Relaxed structures: P63/mmc MoS2(0001) on C2/m In2Si2O7(110)

9 cells of MoS2(0001) on 3 of In2Si2O7(110), with [1-100] along [1-10]; the film is strained by +1.4% and −4.5% in the plane and +1.6% along its normal. The learned potential PET-MAD placed the film on the substrate, for up to three pairs of terminations. DFT then relaxed up to 6 Å on each side of the interface, with the rest of the substrate held and the rest of the film rigid, and the same atoms of each slab alone.

The interface (24 In, 36 Mo, 84 O, 72 S and 24 Si atoms), relaxed in r2SCAN+rVV10:
240
Lattice="-0.7343 5.3919 0 -14.1124 0 0 0 0 57.6" pbc="T T F"
O -9.827 2.636 6.642
O -5.123 2.636 6.642
O -0.419 2.636 6.642
O -11.467 0.377 6.864
O -6.763 0.377 6.864
O -2.059 0.377 6.864
In -13.142 4 7.328
In -8.437 4 7.328
In -3.733 4 7.328
Si -10.723 1.642 7.581
Si -6.019 1.642 7.581
Si -1.315 1.642 7.581
O -11.825 2.641 8.335
O -7.121 2.641 8.335
O -2.417 2.641 8.335
O -9.761 1.056 8.763
O -5.056 1.056 8.763
O -0.352 1.056 8.763
O -13.801 4.264 9.288
O -9.097 4.264 9.288
O -4.393 4.264 9.288
Si -13.943 0.081 9.944
Si -9.239 0.081 9.944
Si -4.534 0.081 9.944
In -12.347 2.989 10.4
In -7.643 2.989 10.4
In -2.938 2.989 10.4
O -11.241 4.825 10.729
O -6.537 4.825 10.729
O -1.833 4.825 10.729
O -13.046 1.05 10.904
O -8.342 1.05 10.904
O -3.638 1.05 10.904
O -10.926 2.233 11.954
O -6.222 2.233 11.954
O -1.518 2.233 11.954
O -13.514 3.912 11.96
O -8.81 3.912 11.96
O -4.106 3.912 11.96
In -11.611 0.275 12.388
In -6.907 0.275 12.388
In -2.203 0.275 12.388
Si -10.004 3.252 12.839
Si -5.3 3.252 12.839
Si -0.596 3.252 12.839
O -10.926 4.385 13.571
O -6.222 4.385 13.571
O -1.518 4.385 13.571
O -13.963 2.394 13.981
O -9.259 2.394 13.981
O -4.555 2.394 13.981
O -12.296 0.402 14.39
O -7.592 0.402 14.39
O -2.888 0.402 14.39
Si -13.218 1.535 15.123
Si -8.514 1.535 15.123
Si -3.81 1.535 15.123
In -11.611 4.512 15.573
In -6.907 4.512 15.573
In -2.203 4.512 15.573
O -9.708 0.875 16.001
O -5.004 0.875 16.001
O -0.3 0.875 16.001
O -12.296 2.554 16.008
O -7.592 2.554 16.008
O -2.888 2.554 16.008
O -12.045 0.02 17.139
O -7.341 0.02 17.139
O -2.637 0.02 17.139
O -10.192 3.732 17.133
O -5.488 3.732 17.133
O -0.784 3.732 17.133
In -10.877 1.774 17.568
In -6.173 1.774 17.568
In -1.468 1.774 17.568
Si -13.974 4.751 18.018
Si -9.27 4.751 18.018
Si -4.566 4.751 18.018
O -14.162 0.493 18.75
O -9.458 0.493 18.75
O -4.754 0.493 18.75
O -13.229 3.893 19.16
O -8.525 3.893 19.16
O -3.821 3.893 19.16
O -11.562 1.901 19.57
O -6.857 1.901 19.57
O -2.153 1.901 19.57
Si -12.484 3.034 20.302
Si -7.78 3.034 20.302
Si -3.075 3.034 20.302
In -10.143 0.619 20.752
In -5.438 0.619 20.752
In -0.734 0.619 20.752
O -13.678 2.374 21.181
O -8.974 2.374 21.181
O -4.27 2.374 21.181
O -11.562 4.053 21.187
O -6.857 4.053 21.187
O -2.153 4.053 21.187
O -14.145 5.238 22.218
O -9.447 5.243 22.237
O -4.736 5.238 22.217
O -11.244 1.47 22.407
O -6.55 1.474 22.406
O -1.843 1.48 22.395
In -10.126 3.296 22.746
In -5.425 3.297 22.733
In -0.716 3.296 22.734
Si -12.508 0.805 23.184
Si -7.814 0.822 23.197
Si -3.104 0.816 23.178
O -13.38 2.001 23.868
O -8.686 2.017 23.888
O -3.989 1.999 23.869
O -12.718 5.181 24.329
O -3.285 5.201 24.315
O -8.012 5.215 24.351
O -1.229 3.617 24.79
O -10.634 3.65 24.809
O -5.942 3.652 24.789
Si -11.757 4.642 25.528
Si -7.047 4.648 25.531
Si -2.339 4.626 25.505
In -14.032 2.271 25.829
In -4.661 2.287 25.828
In -9.34 2.303 25.864
O -10.322 0.538 26.242
O -0.866 0.491 26.239
O -5.591 0.52 26.267
O -3.257 3.648 26.435
O -12.646 3.651 26.48
O -7.93 3.667 26.492
S -7.18 0.126 29.086
S -4.076 0.752 29.144
S -9.108 2.505 29.09
S -5.973 3.127 29.095
S -11.003 4.902 29.135
S -1.065 1.365 29.216
S -12.164 1.92 29.163
S -2.924 3.75 29.226
S -14.046 4.329 29.201
Mo -7.403 1.925 30.645
Mo -10.466 1.314 30.697
Mo -4.344 2.538 30.727
Mo -12.355 3.721 30.738
Mo -9.3 4.321 30.664
Mo -6.243 4.93 30.663
Mo -2.453 0.146 30.767
Mo -13.515 0.733 30.771
Mo -1.291 3.14 30.803
S -7.182 0.139 32.225
S -9.057 2.526 32.232
S -6.05 3.136 32.243
S -4.163 0.732 32.289
S -12.097 1.928 32.308
S -2.99 3.735 32.344
S -13.995 4.334 32.347
S -10.936 4.922 32.273
S -1.069 1.33 32.355
S -2.413 0.125 35.389
S -13.471 0.724 35.389
S -10.417 1.323 35.389
S -7.362 1.922 35.389
S -4.308 2.521 35.389
S -1.253 3.12 35.389
S -12.311 3.719 35.389
S -9.257 4.318 35.389
S -6.202 4.917 35.389
Mo -7.136 0.126 36.96
Mo -4.081 0.725 36.96
Mo -1.027 1.324 36.96
Mo -12.085 1.923 36.96
Mo -9.03 2.522 36.96
Mo -5.976 3.121 36.96
Mo -2.921 3.72 36.96
Mo -13.979 4.319 36.96
Mo -10.925 4.918 36.96
S -2.413 0.125 38.53
S -13.471 0.724 38.53
S -10.416 1.323 38.53
S -7.362 1.922 38.53
S -4.308 2.521 38.53
S -1.253 3.12 38.53
S -12.311 3.719 38.53
S -9.256 4.319 38.53
S -6.202 4.918 38.53
S -7.129 0.122 41.689
S -4.075 0.721 41.689
S -1.02 1.321 41.689
S -12.078 1.92 41.689
S -9.024 2.519 41.689
S -5.969 3.118 41.689
S -2.914 3.717 41.689
S -13.972 4.316 41.689
S -10.918 4.915 41.689
Mo -2.407 0.121 43.258
Mo -13.465 0.721 43.258
Mo -10.411 1.32 43.258
Mo -7.356 1.919 43.258
Mo -4.301 2.518 43.258
Mo -1.247 3.117 43.258
Mo -12.305 3.716 43.258
Mo -9.25 4.315 43.258
Mo -6.196 4.914 43.258
S -7.128 0.122 44.828
S -4.074 0.721 44.828
S -1.019 1.32 44.828
S -12.077 1.919 44.828
S -9.023 2.518 44.828
S -5.968 3.118 44.828
S -2.914 3.717 44.828
S -13.972 4.316 44.828
S -10.917 4.915 44.828
S -2.389 0.101 47.873
S -13.447 0.7 47.873
S -10.392 1.299 47.873
S -7.338 1.898 47.873
S -4.283 2.497 47.873
S -1.229 3.096 47.873
S -12.287 3.695 47.873
S -9.232 4.294 47.873
S -6.178 4.893 47.873
Mo -7.113 0.1 49.443
Mo -4.058 0.699 49.443
Mo -1.004 1.298 49.443
Mo -12.061 1.897 49.443
Mo -9.007 2.496 49.443
Mo -5.952 3.095 49.443
Mo -2.898 3.694 49.443
Mo -13.956 4.294 49.443
Mo -10.901 4.893 49.443
S -2.39 0.1 51.013
S -13.448 0.699 51.013
S -10.393 1.298 51.013
S -7.339 1.897 51.013
S -4.284 2.497 51.013
S -1.23 3.096 51.013
S -12.288 3.695 51.013
S -9.233 4.294 51.013
S -6.179 4.893 51.013

The strained slab of P63/mmc MoS2(0001) alone (36 Mo and 72 S atoms), relaxed in r2SCAN+rVV10:
108
Lattice="-0.7343 5.3919 0 -14.1124 0 0 0 0 35.84" pbc="T T F"
S -7.164 0.154 7.017
S -4.11 0.752 7.017
S -1.054 1.351 7.018
S -12.112 1.951 7.017
S -9.058 2.549 7.017
S -6.004 3.149 7.017
S -2.95 3.748 7.017
S -14.007 4.347 7.017
S -10.952 4.946 7.017
Mo -2.444 0.151 8.587
Mo -13.502 0.751 8.586
Mo -10.447 1.35 8.587
Mo -7.393 1.949 8.587
Mo -4.339 2.548 8.587
Mo -1.284 3.147 8.586
Mo -12.342 3.747 8.587
Mo -9.287 4.345 8.586
Mo -6.233 4.945 8.587
S -7.167 0.154 10.155
S -4.113 0.753 10.155
S -1.058 1.353 10.155
S -12.115 1.952 10.155
S -9.061 2.551 10.155
S -6.007 3.15 10.155
S -2.952 3.748 10.155
S -14.01 4.348 10.155
S -10.955 4.947 10.155
S -2.427 0.132 13.2
S -13.484 0.731 13.2
S -10.43 1.33 13.2
S -7.375 1.929 13.2
S -4.321 2.528 13.2
S -1.266 3.127 13.2
S -12.324 3.726 13.2
S -9.27 4.325 13.2
S -6.215 4.925 13.2
Mo -7.149 0.133 14.77
Mo -4.094 0.732 14.77
Mo -1.04 1.331 14.77
Mo -12.098 1.93 14.77
Mo -9.043 2.529 14.77
Mo -5.989 3.128 14.77
Mo -2.934 3.727 14.77
Mo -13.992 4.326 14.77
Mo -10.938 4.926 14.77
S -2.426 0.132 16.34
S -13.484 0.731 16.34
S -10.43 1.33 16.34
S -7.375 1.929 16.34
S -4.321 2.528 16.34
S -1.266 3.127 16.34
S -12.324 3.727 16.34
S -9.269 4.326 16.34
S -6.215 4.925 16.34
S -7.142 0.13 19.499
S -4.088 0.729 19.499
S -1.033 1.328 19.499
S -12.091 1.927 19.499
S -9.037 2.526 19.499
S -5.982 3.125 19.499
S -2.928 3.724 19.499
S -13.986 4.323 19.499
S -10.931 4.922 19.499
Mo -2.42 0.129 21.068
Mo -13.478 0.728 21.068
Mo -10.424 1.327 21.068
Mo -7.369 1.926 21.068
Mo -4.315 2.525 21.068
Mo -1.26 3.124 21.068
Mo -12.318 3.723 21.068
Mo -9.264 4.322 21.068
Mo -6.209 4.921 21.068
S -7.141 0.129 22.638
S -4.087 0.728 22.638
S -1.032 1.327 22.638
S -12.09 1.927 22.638
S -9.036 2.526 22.638
S -5.981 3.125 22.638
S -2.927 3.724 22.638
S -13.985 4.323 22.638
S -10.93 4.922 22.638
S -2.402 0.108 25.683
S -13.46 0.707 25.683
S -10.406 1.306 25.683
S -7.351 1.905 25.683
S -4.296 2.504 25.683
S -1.242 3.103 25.683
S -12.3 3.702 25.683
S -9.245 4.301 25.683
S -6.191 4.901 25.683
Mo -7.126 0.107 27.253
Mo -4.071 0.706 27.253
Mo -1.017 1.305 27.253
Mo -12.075 1.904 27.253
Mo -9.02 2.503 27.253
Mo -5.965 3.103 27.253
Mo -2.911 3.702 27.253
Mo -13.969 4.301 27.253
Mo -10.914 4.9 27.253
S -2.403 0.107 28.823
S -13.461 0.707 28.823
S -10.406 1.306 28.823
S -7.352 1.905 28.823
S -4.297 2.504 28.823
S -1.243 3.103 28.823
S -12.301 3.702 28.823
S -9.246 4.301 28.823
S -6.192 4.9 28.823
